Relaxed point defects in ScNi (Pm-3m)

Each is one defect in a periodic cell, named by the atoms that it adds and removes. Nearby atoms may have rearranged, and its site needn't be the most stable one. Unless it was free, the lattice is the bulk crystal's, which may come from another functional.

One interstitial H atom (HNi4Sc4), relaxed in r2SCAN with the lattice free:
9
Lattice="-3.1553 -3.1716 -3.1716 -3.1553 -3.1716 3.1716 -3.1553 3.1716 3.1716" pbc="T T T"
H -3.151 -1.755 -1.586
Sc -6.306 -3.345 0.003
Sc -6.306 -0.166 0.003
Sc -3.151 -0.173 -0.004
Ni -7.884 -1.755 1.585
Ni -4.729 -1.755 1.585
Ni -4.589 1.416 1.585
Ni -1.713 1.416 1.585
Sc -6.306 -0.166 3.167
